Relaxed structures from a DFT study of these cases:
- a 2-atom W cluster on Ir(111)
- a single W adatom on Ir(111)
- a 3-atom W cluster on Ir(111)
- a 4-atom W cluster on Ir(111)
- a 5-atom W cluster on Ir(111)
- a 6-atom W cluster on Ir(111)

They can include metastable forms and reference structures, such as a clean host or a free molecule. Learned potentials proposed many of the starting structures, and made any amorphous part.

A slab (Ir64W4), relaxed in RPBE with the first 32 atoms held:
68
Lattice="10.9924 0 0 5.4962 9.5197 0 0 0 25.4431" pbc="T T F"
Ir 1.375 0.794 2.027
Ir 4.122 0.794 2.027
Ir 6.871 0.794 2.027
Ir 9.619 0.794 2.027
Ir 2.748 3.173 2.027
Ir 5.496 3.173 2.027
Ir 8.244 3.173 2.027
Ir 10.992 3.173 2.027
Ir 4.122 5.553 2.027
Ir 6.871 5.553 2.027
Ir 9.619 5.553 2.027
Ir 12.367 5.553 2.027
Ir 5.496 7.933 2.027
Ir 8.244 7.933 2.027
Ir 10.992 7.933 2.027
Ir 13.74 7.933 2.027
Ir 2.748 1.586 4.272
Ir 5.496 1.586 4.272
Ir 8.244 1.586 4.272
Ir 10.992 1.586 4.272
Ir 4.122 3.966 4.272
Ir 6.871 3.966 4.272
Ir 9.619 3.966 4.272
Ir 12.367 3.966 4.272
Ir 5.496 6.347 4.272
Ir 8.244 6.347 4.272
Ir 10.992 6.347 4.272
Ir 13.74 6.347 4.272
Ir 6.871 8.727 4.272
Ir 9.619 8.727 4.272
Ir 12.367 8.727 4.272
Ir 15.115 8.727 4.272
Ir 0.003 0.007 6.469
Ir 8.242 0.006 6.468
Ir 4.122 2.389 6.474
Ir 6.9 2.397 6.504
Ir 9.618 2.387 6.484
Ir 12.337 2.398 6.505
Ir 2.744 4.755 6.468
Ir 5.5 4.755 6.468
Ir 8.25 4.756 6.484
Ir 10.987 4.757 6.484
Ir 4.123 7.14 6.462
Ir 6.877 7.139 6.469
Ir 9.619 7.105 6.505
Ir 12.36 7.139 6.468
Ir 8.237 9.516 6.475
Ir 11 9.516 6.475
Ir 1.399 0.765 8.687
Ir 4.121 0.793 8.673
Ir 6.844 0.764 8.687
Ir 2.785 3.166 8.687
Ir 5.458 3.165 8.687
Ir 4.122 5.558 8.673
Ir 5.493 7.931 8.673
Ir 13.745 7.931 8.673
Ir 8.232 7.969 8.687
Ir 11.005 7.969 8.687
Ir 9.618 0.676 8.757
Ir 8.151 3.12 8.828
Ir 11.084 3.121 8.828
Ir 6.769 5.611 8.757
Ir 12.469 5.612 8.757
Ir 9.619 5.658 8.827
W 9.618 2.322 10.689
W 8.194 4.789 10.689
W 11.044 4.79 10.689
W 9.62 3.967 12.558

A slab (Ir64W4), relaxed in PBEsol with the first 32 atoms held:
68
Lattice="10.834 0 0 5.417 9.3825 0 0 0 25.0764" pbc="T T F"
Ir 1.355 0.782 1.998
Ir 4.063 0.782 1.998
Ir 6.772 0.782 1.998
Ir 9.48 0.782 1.998
Ir 2.708 3.127 1.998
Ir 5.417 3.127 1.998
Ir 8.125 3.127 1.998
Ir 10.834 3.127 1.998
Ir 4.063 5.473 1.998
Ir 6.772 5.473 1.998
Ir 9.48 5.473 1.998
Ir 12.188 5.473 1.998
Ir 5.417 7.819 1.998
Ir 8.125 7.819 1.998
Ir 10.834 7.819 1.998
Ir 13.542 7.819 1.998
Ir 2.708 1.564 4.21
Ir 5.417 1.564 4.21
Ir 8.125 1.564 4.21
Ir 10.834 1.564 4.21
Ir 4.063 3.909 4.21
Ir 6.772 3.909 4.21
Ir 9.48 3.909 4.21
Ir 12.189 3.909 4.21
Ir 5.417 6.255 4.21
Ir 8.125 6.255 4.21
Ir 10.834 6.255 4.21
Ir 13.542 6.255 4.21
Ir 6.772 8.601 4.21
Ir 9.48 8.601 4.21
Ir 12.188 8.601 4.21
Ir 14.897 8.601 4.21
Ir 0.004 0.005 6.38
Ir 8.122 0.005 6.38
Ir 4.063 2.352 6.387
Ir 6.796 2.36 6.413
Ir 9.48 2.352 6.395
Ir 12.164 2.36 6.414
Ir 2.707 4.686 6.38
Ir 5.419 4.686 6.38
Ir 8.13 4.688 6.395
Ir 10.829 4.689 6.395
Ir 4.064 7.037 6.376
Ir 6.778 7.038 6.38
Ir 9.48 7.009 6.414
Ir 12.183 7.038 6.38
Ir 8.12 9.38 6.387
Ir 10.84 9.379 6.387
Ir 9.48 0.674 8.614
Ir 1.376 0.757 8.569
Ir 4.062 0.781 8.553
Ir 6.75 0.757 8.568
Ir 2.741 3.122 8.569
Ir 5.384 3.121 8.568
Ir 4.064 5.478 8.553
Ir 6.678 5.527 8.614
Ir 12.284 5.528 8.614
Ir 5.414 7.817 8.552
Ir 8.115 7.849 8.569
Ir 10.845 7.85 8.569
Ir 13.547 7.817 8.553
Ir 8.042 3.08 8.692
Ir 10.917 3.081 8.692
Ir 9.481 5.567 8.691
W 9.48 2.28 10.543
W 8.069 4.725 10.543
W 10.893 4.726 10.543
W 9.482 3.911 12.374

A slab (Ir64W5, net moment 0.5 μB), relaxed in r2SCAN+rVV10 with the first 32 atoms held:
69
Lattice="10.8442 0 0 5.4221 9.3913 0 0 0 25.1" pbc="T T F"
Ir 1.356 0.783 2
Ir 4.067 0.783 2
Ir 6.778 0.783 2
Ir 9.489 0.783 2
Ir 2.711 3.13 2
Ir 5.422 3.13 2
Ir 8.133 3.13 2
Ir 10.844 3.13 2
Ir 4.067 5.478 2
Ir 6.778 5.478 2
Ir 9.489 5.478 2
Ir 12.2 5.478 2
Ir 5.422 7.826 2
Ir 8.133 7.826 2
Ir 10.844 7.826 2
Ir 13.555 7.826 2
Ir 2.711 1.565 4.214
Ir 5.422 1.565 4.214
Ir 8.133 1.565 4.214
Ir 10.844 1.565 4.214
Ir 4.067 3.913 4.214
Ir 6.778 3.913 4.214
Ir 9.489 3.913 4.214
Ir 12.2 3.913 4.214
Ir 5.422 6.261 4.214
Ir 8.133 6.261 4.214
Ir 10.844 6.261 4.214
Ir 13.555 6.261 4.214
Ir 6.778 8.609 4.214
Ir 9.489 8.609 4.214
Ir 12.2 8.609 4.214
Ir 14.911 8.609 4.214
Ir 0.002 0.001 6.394
Ir 2.723 0.003 6.403
Ir 5.425 0.003 6.388
Ir 4.069 2.349 6.389
Ir 1.364 2.357 6.403
Ir 6.771 2.351 6.382
Ir 9.486 2.353 6.389
Ir 2.715 4.696 6.388
Ir 5.422 4.688 6.382
Ir 8.124 4.691 6.405
Ir 10.852 4.695 6.396
Ir 6.78 7.039 6.389
Ir 12.203 7.045 6.405
Ir 14.901 7.029 6.402
Ir 9.492 7.05 6.397
Ir 13.538 9.39 6.402
Ir 1.334 0.77 8.569
Ir 6.826 0.766 8.636
Ir 9.507 0.775 8.568
Ir 5.427 3.133 8.612
Ir 8.181 3.145 8.643
Ir 10.816 3.126 8.572
Ir 4.077 5.528 8.636
Ir 6.814 5.512 8.643
Ir 9.487 5.478 8.572
Ir 5.425 7.846 8.568
Ir 8.115 7.804 8.572
Ir 13.56 7.829 8.58
Ir 4.016 0.73 8.689
Ir 2.64 3.112 8.689
Ir 12.153 5.502 8.657
Ir 10.842 7.774 8.657
W 5.477 0.155 10.643
W 2.872 4.665 10.643
W 6.715 2.344 10.7
W 4.076 2.354 10.701
W 5.386 4.643 10.7

A slab (Ir64W5), relaxed in r2SCAN+rVV10 with the first 32 atoms held:
69
Lattice="10.8442 0 0 5.4221 9.3913 0 0 0 25.1" pbc="T T F"
Ir 1.356 0.783 2
Ir 4.067 0.783 2
Ir 6.778 0.783 2
Ir 9.489 0.783 2
Ir 2.711 3.13 2
Ir 5.422 3.13 2
Ir 8.133 3.13 2
Ir 10.844 3.13 2
Ir 4.067 5.478 2
Ir 6.778 5.478 2
Ir 9.489 5.478 2
Ir 12.2 5.478 2
Ir 5.422 7.826 2
Ir 8.133 7.826 2
Ir 10.844 7.826 2
Ir 13.555 7.826 2
Ir 2.711 1.565 4.214
Ir 5.422 1.565 4.214
Ir 8.133 1.565 4.214
Ir 10.844 1.565 4.214
Ir 4.067 3.913 4.214
Ir 6.778 3.913 4.214
Ir 9.489 3.913 4.214
Ir 12.2 3.913 4.214
Ir 5.422 6.261 4.214
Ir 8.133 6.261 4.214
Ir 10.844 6.261 4.214
Ir 13.555 6.261 4.214
Ir 6.778 8.609 4.214
Ir 9.489 8.609 4.214
Ir 12.2 8.609 4.214
Ir 14.911 8.609 4.214
Ir 8.137 0 6.385
Ir 10.84 0 6.385
Ir 9.488 2.342 6.405
Ir 4.066 2.355 6.388
Ir 6.79 2.355 6.39
Ir 12.187 2.355 6.389
Ir 5.419 4.706 6.401
Ir 8.129 4.681 6.412
Ir 10.848 4.681 6.412
Ir 13.558 4.706 6.4
Ir 6.757 7.043 6.411
Ir 9.489 7.035 6.4
Ir 12.22 7.043 6.411
Ir 14.911 7.048 6.397
Ir 8.136 9.384 6.366
Ir 10.841 9.385 6.366
Ir 1.482 0.815 8.584
Ir 4.066 0.78 8.552
Ir 6.651 0.815 8.584
Ir 9.489 0.785 8.585
Ir 2.725 3.151 8.569
Ir 5.407 3.151 8.569
Ir 6.794 5.458 8.583
Ir 9.489 5.489 8.581
Ir 12.183 5.458 8.583
Ir 8.161 7.82 8.568
Ir 10.816 7.82 8.568
Ir 8.093 3.153 8.703
Ir 10.884 3.153 8.702
Ir 4.066 5.444 8.723
Ir 5.515 7.817 8.665
Ir 13.462 7.817 8.665
W 7.992 0.247 10.612
W 10.985 0.246 10.612
W 14.91 7.262 10.568
W 9.489 2.27 10.708
W 14.91 9.094 12.451

A slab (Ir64W5), relaxed in r2SCAN+rVV10 with the first 32 atoms held:
69
Lattice="10.8442 0 0 5.4221 9.3913 0 0 0 25.1" pbc="T T F"
Ir 1.356 0.783 2
Ir 4.067 0.783 2
Ir 6.778 0.783 2
Ir 9.489 0.783 2
Ir 2.711 3.13 2
Ir 5.422 3.13 2
Ir 8.133 3.13 2
Ir 10.844 3.13 2
Ir 4.067 5.478 2
Ir 6.778 5.478 2
Ir 9.489 5.478 2
Ir 12.2 5.478 2
Ir 5.422 7.826 2
Ir 8.133 7.826 2
Ir 10.844 7.826 2
Ir 13.555 7.826 2
Ir 2.711 1.565 4.214
Ir 5.422 1.565 4.214
Ir 8.133 1.565 4.214
Ir 10.844 1.565 4.214
Ir 4.067 3.913 4.214
Ir 6.778 3.913 4.214
Ir 9.489 3.913 4.214
Ir 12.2 3.913 4.214
Ir 5.422 6.261 4.214
Ir 8.133 6.261 4.214
Ir 10.844 6.261 4.214
Ir 13.555 6.261 4.214
Ir 6.778 8.609 4.214
Ir 9.489 8.609 4.214
Ir 12.2 8.609 4.214
Ir 14.911 8.609 4.214
Ir 8.134 0.006 6.394
Ir 10.843 0.006 6.394
Ir 4.066 2.341 6.404
Ir 6.787 2.346 6.399
Ir 12.19 2.346 6.399
Ir 9.488 2.35 6.372
Ir 5.429 4.692 6.389
Ir 8.14 4.701 6.397
Ir 10.837 4.701 6.397
Ir 13.549 4.692 6.389
Ir 4.066 7.044 6.391
Ir 6.786 7.041 6.386
Ir 9.488 7.04 6.406
Ir 12.191 7.041 6.386
Ir 8.133 9.378 6.399
Ir 10.844 9.378 6.399
Ir 1.357 0.777 8.573
Ir 4.066 0.793 8.586
Ir 6.776 0.777 8.573
Ir 2.723 3.123 8.571
Ir 5.41 3.123 8.571
Ir 8.094 3.091 8.62
Ir 10.883 3.091 8.619
Ir 4.066 5.472 8.565
Ir 6.696 5.499 8.628
Ir 9.489 5.495 8.648
Ir 12.281 5.499 8.628
Ir 5.395 7.833 8.569
Ir 13.582 7.833 8.569
Ir 9.489 0.748 8.696
Ir 8.021 7.876 8.684
Ir 10.956 7.875 8.684
W 9.489 7.216 10.524
W 9.489 2.55 10.652
W 8.107 4.686 10.683
W 10.87 4.685 10.683
W 9.489 5.614 12.47

A slab (Ir64W5), relaxed in RPBE with the first 32 atoms held:
69
Lattice="10.9924 0 0 5.4962 9.5197 0 0 0 25.4431" pbc="T T F"
Ir 1.375 0.794 2.027
Ir 4.122 0.794 2.027
Ir 6.871 0.794 2.027
Ir 9.619 0.794 2.027
Ir 2.748 3.173 2.027
Ir 5.496 3.173 2.027
Ir 8.244 3.173 2.027
Ir 10.992 3.173 2.027
Ir 4.122 5.553 2.027
Ir 6.871 5.553 2.027
Ir 9.619 5.553 2.027
Ir 12.367 5.553 2.027
Ir 5.496 7.933 2.027
Ir 8.244 7.933 2.027
Ir 10.992 7.933 2.027
Ir 13.74 7.933 2.027
Ir 2.748 1.586 4.272
Ir 5.496 1.586 4.272
Ir 8.244 1.586 4.272
Ir 10.992 1.586 4.272
Ir 4.122 3.966 4.272
Ir 6.871 3.966 4.272
Ir 9.619 3.966 4.272
Ir 12.367 3.966 4.272
Ir 5.496 6.347 4.272
Ir 8.244 6.347 4.272
Ir 10.992 6.347 4.272
Ir 13.74 6.347 4.272
Ir 6.871 8.727 4.272
Ir 9.619 8.727 4.272
Ir 12.367 8.727 4.272
Ir 15.115 8.727 4.272
Ir 0.004 0.002 6.475
Ir 2.764 0.005 6.489
Ir 5.499 0.003 6.473
Ir 8.225 0.001 6.488
Ir 1.386 2.391 6.489
Ir 4.126 2.382 6.475
Ir 6.861 2.384 6.467
Ir 9.615 2.385 6.473
Ir 2.752 4.76 6.472
Ir 5.495 4.75 6.467
Ir 8.234 4.754 6.489
Ir 11 4.759 6.48
Ir 4.113 7.122 6.488
Ir 6.873 7.135 6.473
Ir 9.622 7.147 6.48
Ir 12.37 7.142 6.49
Ir 1.353 0.781 8.681
Ir 9.642 0.787 8.68
Ir 5.507 3.18 8.736
Ir 10.965 3.17 8.684
Ir 9.617 5.553 8.683
Ir 8.227 7.911 8.684
Ir 13.747 7.937 8.693
Ir 5.503 7.957 8.68
Ir 4.068 0.74 8.818
Ir 6.925 0.781 8.755
Ir 2.675 3.154 8.817
Ir 8.3 3.189 8.764
Ir 4.139 5.607 8.754
Ir 6.912 5.593 8.764
Ir 12.319 5.579 8.773
Ir 10.992 7.879 8.774
W 5.556 0.151 10.783
W 6.802 2.334 10.835
W 4.152 2.398 10.847
W 2.907 4.738 10.782
W 5.421 4.724 10.835

A slab (Ir64W5), relaxed in PBEsol with the first 32 atoms held:
69
Lattice="10.834 0 0 5.417 9.3825 0 0 0 25.0764" pbc="T T F"
Ir 1.355 0.782 1.998
Ir 4.063 0.782 1.998
Ir 6.772 0.782 1.998
Ir 9.48 0.782 1.998
Ir 2.708 3.127 1.998
Ir 5.417 3.127 1.998
Ir 8.125 3.127 1.998
Ir 10.834 3.127 1.998
Ir 4.063 5.473 1.998
Ir 6.772 5.473 1.998
Ir 9.48 5.473 1.998
Ir 12.188 5.473 1.998
Ir 5.417 7.819 1.998
Ir 8.125 7.819 1.998
Ir 10.834 7.819 1.998
Ir 13.542 7.819 1.998
Ir 2.708 1.564 4.21
Ir 5.417 1.564 4.21
Ir 8.125 1.564 4.21
Ir 10.834 1.564 4.21
Ir 4.063 3.909 4.21
Ir 6.772 3.909 4.21
Ir 9.48 3.909 4.21
Ir 12.189 3.909 4.21
Ir 5.417 6.255 4.21
Ir 8.125 6.255 4.21
Ir 10.834 6.255 4.21
Ir 13.542 6.255 4.21
Ir 6.772 8.601 4.21
Ir 9.48 8.601 4.21
Ir 12.188 8.601 4.21
Ir 14.897 8.601 4.21
Ir 0.003 0.002 6.387
Ir 2.72 0.002 6.398
Ir 5.42 0.003 6.384
Ir 8.111 0 6.397
Ir 4.065 2.347 6.386
Ir 6.765 2.349 6.377
Ir 1.362 2.355 6.398
Ir 9.477 2.35 6.386
Ir 2.713 4.692 6.384
Ir 5.417 4.684 6.377
Ir 8.117 4.686 6.399
Ir 10.842 4.691 6.393
Ir 4.055 7.024 6.397
Ir 6.774 7.032 6.386
Ir 9.484 7.044 6.394
Ir 12.192 7.039 6.403
Ir 1.335 0.771 8.561
Ir 6.824 0.772 8.621
Ir 9.501 0.776 8.561
Ir 5.425 3.132 8.603
Ir 8.177 3.145 8.634
Ir 10.809 3.124 8.565
Ir 4.08 5.524 8.621
Ir 6.812 5.509 8.634
Ir 9.48 5.473 8.562
Ir 12.146 5.497 8.641
Ir 5.423 7.84 8.561
Ir 8.11 7.798 8.565
Ir 10.834 7.771 8.642
Ir 13.55 7.823 8.575
Ir 4.011 0.733 8.676
Ir 2.64 3.107 8.676
W 5.469 0.146 10.626
W 2.861 4.664 10.626
W 6.708 2.319 10.681
W 4.081 2.357 10.696
W 5.362 4.649 10.681

A slab (Ir64W5), relaxed in RPBE with the first 32 atoms held:
69
Lattice="10.9924 0 0 5.4962 9.5197 0 0 0 25.4431" pbc="T T F"
Ir 1.375 0.794 2.027
Ir 4.122 0.794 2.027
Ir 6.871 0.794 2.027
Ir 9.619 0.794 2.027
Ir 2.748 3.173 2.027
Ir 5.496 3.173 2.027
Ir 8.244 3.173 2.027
Ir 10.992 3.173 2.027
Ir 4.122 5.553 2.027
Ir 6.871 5.553 2.027
Ir 9.619 5.553 2.027
Ir 12.367 5.553 2.027
Ir 5.496 7.933 2.027
Ir 8.244 7.933 2.027
Ir 10.992 7.933 2.027
Ir 13.74 7.933 2.027
Ir 2.748 1.586 4.272
Ir 5.496 1.586 4.272
Ir 8.244 1.586 4.272
Ir 10.992 1.586 4.272
Ir 4.122 3.966 4.272
Ir 6.871 3.966 4.272
Ir 9.619 3.966 4.272
Ir 12.367 3.966 4.272
Ir 5.496 6.347 4.272
Ir 8.244 6.347 4.272
Ir 10.992 6.347 4.272
Ir 13.74 6.347 4.272
Ir 6.871 8.727 4.272
Ir 9.619 8.727 4.272
Ir 12.367 8.727 4.272
Ir 15.115 8.727 4.272
Ir 8.246 0.007 6.479
Ir 10.991 0.007 6.479
Ir 4.122 2.373 6.486
Ir 6.881 2.379 6.484
Ir 9.618 2.384 6.457
Ir 12.356 2.379 6.484
Ir 5.504 4.757 6.474
Ir 8.252 4.766 6.483
Ir 10.985 4.766 6.483
Ir 13.733 4.757 6.474
Ir 4.122 7.141 6.474
Ir 6.879 7.138 6.471
Ir 9.618 7.135 6.49
Ir 12.358 7.138 6.471
Ir 8.245 9.505 6.483
Ir 10.992 9.505 6.483
Ir 1.377 0.786 8.685
Ir 4.122 0.805 8.697
Ir 6.867 0.786 8.685
Ir 8.2 3.132 8.743
Ir 11.037 3.132 8.743
Ir 2.762 3.166 8.682
Ir 5.482 3.166 8.682
Ir 4.122 5.548 8.677
Ir 6.787 5.574 8.748
Ir 12.45 5.574 8.748
Ir 5.468 7.941 8.683
Ir 13.769 7.941 8.683
Ir 9.618 0.761 8.818
Ir 9.618 5.572 8.763
Ir 8.128 7.985 8.806
Ir 11.108 7.985 8.806
W 9.618 7.311 10.662
W 9.618 2.596 10.793
W 8.227 4.755 10.827
W 11.01 4.755 10.827
W 9.618 5.698 12.637

A slab (Ir64W5), relaxed in PBEsol with the first 32 atoms held:
69
Lattice="10.834 0 0 5.417 9.3825 0 0 0 25.0764" pbc="T T F"
Ir 1.355 0.782 1.998
Ir 4.063 0.782 1.998
Ir 6.772 0.782 1.998
Ir 9.48 0.782 1.998
Ir 2.708 3.127 1.998
Ir 5.417 3.127 1.998
Ir 8.125 3.127 1.998
Ir 10.834 3.127 1.998
Ir 4.063 5.473 1.998
Ir 6.772 5.473 1.998
Ir 9.48 5.473 1.998
Ir 12.188 5.473 1.998
Ir 5.417 7.819 1.998
Ir 8.125 7.819 1.998
Ir 10.834 7.819 1.998
Ir 13.542 7.819 1.998
Ir 2.708 1.564 4.21
Ir 5.417 1.564 4.21
Ir 8.125 1.564 4.21
Ir 10.834 1.564 4.21
Ir 4.063 3.909 4.21
Ir 6.772 3.909 4.21
Ir 9.48 3.909 4.21
Ir 12.189 3.909 4.21
Ir 5.417 6.255 4.21
Ir 8.125 6.255 4.21
Ir 10.834 6.255 4.21
Ir 13.542 6.255 4.21
Ir 6.772 8.601 4.21
Ir 9.48 8.601 4.21
Ir 12.188 8.601 4.21
Ir 14.897 8.601 4.21
Ir 8.127 0.007 6.391
Ir 10.833 0.007 6.391
Ir 4.063 2.339 6.397
Ir 6.778 2.344 6.394
Ir 9.48 2.348 6.37
Ir 12.182 2.344 6.394
Ir 5.423 4.688 6.386
Ir 8.132 4.696 6.392
Ir 10.828 4.696 6.392
Ir 13.537 4.688 6.386
Ir 4.063 7.037 6.385
Ir 6.778 7.036 6.381
Ir 9.48 7.035 6.401
Ir 12.181 7.036 6.382
Ir 8.127 9.371 6.394
Ir 10.833 9.371 6.394
Ir 1.358 0.775 8.566
Ir 4.063 0.791 8.578
Ir 6.768 0.775 8.566
Ir 2.721 3.122 8.565
Ir 5.405 3.122 8.565
Ir 8.084 3.088 8.609
Ir 10.875 3.088 8.609
Ir 4.063 5.468 8.556
Ir 6.695 5.495 8.612
Ir 9.48 5.489 8.634
Ir 12.265 5.495 8.612
Ir 5.392 7.826 8.559
Ir 13.568 7.826 8.559
Ir 9.48 0.749 8.676
Ir 8.02 7.864 8.67
Ir 10.94 7.864 8.67
W 9.48 7.197 10.524
W 9.48 2.545 10.64
W 8.094 4.676 10.67
W 10.866 4.675 10.67
W 9.48 5.588 12.453

A slab (Ir64W6), relaxed in r2SCAN+rVV10 with the first 32 atoms held:
70
Lattice="10.8442 0 0 5.4221 9.3913 0 0 0 25.1" pbc="T T F"
Ir 1.356 0.783 2
Ir 4.067 0.783 2
Ir 6.778 0.783 2
Ir 9.489 0.783 2
Ir 2.711 3.13 2
Ir 5.422 3.13 2
Ir 8.133 3.13 2
Ir 10.844 3.13 2
Ir 4.067 5.478 2
Ir 6.778 5.478 2
Ir 9.489 5.478 2
Ir 12.2 5.478 2
Ir 5.422 7.826 2
Ir 8.133 7.826 2
Ir 10.844 7.826 2
Ir 13.555 7.826 2
Ir 2.711 1.565 4.214
Ir 5.422 1.565 4.214
Ir 8.133 1.565 4.214
Ir 10.844 1.565 4.214
Ir 4.067 3.913 4.214
Ir 6.778 3.913 4.214
Ir 9.489 3.913 4.214
Ir 12.2 3.913 4.214
Ir 5.422 6.261 4.214
Ir 8.133 6.261 4.214
Ir 10.844 6.261 4.214
Ir 13.555 6.261 4.214
Ir 6.778 8.609 4.214
Ir 9.489 8.609 4.214
Ir 12.2 8.609 4.214
Ir 14.911 8.609 4.214
Ir 2.711 -0.001 6.403
Ir 1.355 2.348 6.403
Ir 4.067 2.348 6.403
Ir 6.767 2.337 6.396
Ir 9.499 2.337 6.396
Ir 5.407 4.692 6.396
Ir 8.133 4.696 6.39
Ir 10.859 4.692 6.396
Ir 13.555 4.699 6.395
Ir 12.206 7.047 6.379
Ir 14.904 7.047 6.38
Ir 6.773 7.058 6.396
Ir 9.492 7.058 6.396
Ir 10.846 9.39 6.395
Ir 13.555 9.383 6.38
Ir 16.264 9.39 6.396
Ir 5.43 3.135 8.576
Ir 10.834 3.135 8.575
Ir 8.132 3.153 8.564
Ir 6.797 5.466 8.564
Ir 9.469 5.467 8.563
Ir 8.132 7.815 8.576
Ir 13.555 7.826 8.63
Ir 1.401 0.809 8.661
Ir 4.019 0.809 8.663
Ir 6.775 0.84 8.672
Ir 9.486 0.841 8.671
Ir 2.71 3.076 8.662
Ir 4.115 5.447 8.672
Ir 12.149 5.448 8.669
Ir 5.471 7.795 8.671
Ir 10.793 7.797 8.67
W 13.554 4.825 10.626
W 10.955 9.326 10.626
W 16.149 9.323 10.624
W 14.894 7.05 10.734
W 12.216 7.053 10.731
W 13.551 9.373 10.734

A slab (Ir64W6), relaxed in r2SCAN+rVV10 with the first 32 atoms held:
70
Lattice="10.8442 0 0 5.4221 9.3913 0 0 0 25.1" pbc="T T F"
Ir 1.356 0.783 2
Ir 4.067 0.783 2
Ir 6.778 0.783 2
Ir 9.489 0.783 2
Ir 2.711 3.13 2
Ir 5.422 3.13 2
Ir 8.133 3.13 2
Ir 10.844 3.13 2
Ir 4.067 5.478 2
Ir 6.778 5.478 2
Ir 9.489 5.478 2
Ir 12.2 5.478 2
Ir 5.422 7.826 2
Ir 8.133 7.826 2
Ir 10.844 7.826 2
Ir 13.555 7.826 2
Ir 2.711 1.565 4.214
Ir 5.422 1.565 4.214
Ir 8.133 1.565 4.214
Ir 10.844 1.565 4.214
Ir 4.067 3.913 4.214
Ir 6.778 3.913 4.214
Ir 9.489 3.913 4.214
Ir 12.2 3.913 4.214
Ir 5.422 6.261 4.214
Ir 8.133 6.261 4.214
Ir 10.844 6.261 4.214
Ir 13.555 6.261 4.214
Ir 6.778 8.609 4.214
Ir 9.489 8.609 4.214
Ir 12.2 8.609 4.214
Ir 14.911 8.609 4.214
Ir 1.355 2.344 6.4
Ir 4.074 2.348 6.392
Ir 9.479 2.346 6.392
Ir 6.777 2.352 6.394
Ir 5.43 4.7 6.399
Ir 8.126 4.7 6.399
Ir 10.841 4.709 6.396
Ir 13.557 4.709 6.398
Ir 6.777 7.038 6.398
Ir 9.491 7.04 6.377
Ir 12.199 7.04 6.405
Ir 14.907 7.04 6.376
Ir 8.139 9.381 6.399
Ir 10.841 9.382 6.399
Ir 13.554 9.382 6.399
Ir 16.258 9.381 6.399
Ir 1.355 0.795 8.57
Ir 4.075 0.807 8.571
Ir 6.776 0.772 8.575
Ir 9.479 0.807 8.57
Ir 2.702 3.118 8.568
Ir 5.413 3.067 8.646
Ir 8.143 3.066 8.644
Ir 10.855 3.118 8.568
Ir 4.014 5.448 8.61
Ir 9.543 5.444 8.61
Ir 12.2 5.462 8.578
Ir 5.396 7.9 8.645
Ir 8.155 7.9 8.645
Ir 6.779 5.478 8.676
Ir 10.884 7.844 8.703
Ir 13.511 7.846 8.701
W 4.165 6.936 10.611
W 9.383 6.932 10.612
W 5.4 4.702 10.719
W 8.155 4.699 10.718
W 6.773 7.144 10.731
W 6.783 5.602 12.591

A slab (Ir64W6), relaxed in RPBE with the first 32 atoms held:
70
Lattice="10.9924 0 0 5.4962 9.5197 0 0 0 25.4431" pbc="T T F"
Ir 1.375 0.794 2.027
Ir 4.122 0.794 2.027
Ir 6.871 0.794 2.027
Ir 9.619 0.794 2.027
Ir 2.748 3.173 2.027
Ir 5.496 3.173 2.027
Ir 8.244 3.173 2.027
Ir 10.992 3.173 2.027
Ir 4.122 5.553 2.027
Ir 6.871 5.553 2.027
Ir 9.619 5.553 2.027
Ir 12.367 5.553 2.027
Ir 5.496 7.933 2.027
Ir 8.244 7.933 2.027
Ir 10.992 7.933 2.027
Ir 13.74 7.933 2.027
Ir 2.748 1.586 4.272
Ir 5.496 1.586 4.272
Ir 8.244 1.586 4.272
Ir 10.992 1.586 4.272
Ir 4.122 3.966 4.272
Ir 6.871 3.966 4.272
Ir 9.619 3.966 4.272
Ir 12.367 3.966 4.272
Ir 5.496 6.347 4.272
Ir 8.244 6.347 4.272
Ir 10.992 6.347 4.272
Ir 13.74 6.347 4.272
Ir 6.871 8.727 4.272
Ir 9.619 8.727 4.272
Ir 12.367 8.727 4.272
Ir 15.115 8.727 4.272
Ir 2.748 0 6.489
Ir 1.374 2.38 6.488
Ir 4.122 2.38 6.489
Ir 6.86 2.366 6.481
Ir 9.629 2.366 6.481
Ir 5.479 4.758 6.481
Ir 8.244 4.76 6.47
Ir 11.01 4.758 6.481
Ir 13.741 4.762 6.479
Ir 12.373 7.144 6.466
Ir 15.107 7.144 6.466
Ir 6.864 7.156 6.481
Ir 9.625 7.156 6.481
Ir 10.995 9.518 6.479
Ir 13.741 9.512 6.467
Ir 16.486 9.518 6.478
Ir 5.506 3.179 8.687
Ir 8.245 3.199 8.673
Ir 10.982 3.179 8.686
Ir 6.893 5.54 8.673
Ir 9.596 5.54 8.673
Ir 8.244 7.921 8.687
Ir 13.74 7.933 8.749
Ir 1.422 0.821 8.783
Ir 4.074 0.821 8.783
Ir 6.871 0.858 8.796
Ir 9.618 0.857 8.796
Ir 2.748 3.118 8.783
Ir 4.178 5.521 8.796
Ir 12.311 5.521 8.797
Ir 5.552 7.901 8.796
Ir 10.937 7.901 8.797
W 13.742 4.9 10.765
W 16.367 9.448 10.765
W 11.114 9.45 10.765
W 12.389 7.153 10.877
W 15.092 7.152 10.877
W 13.74 9.493 10.877
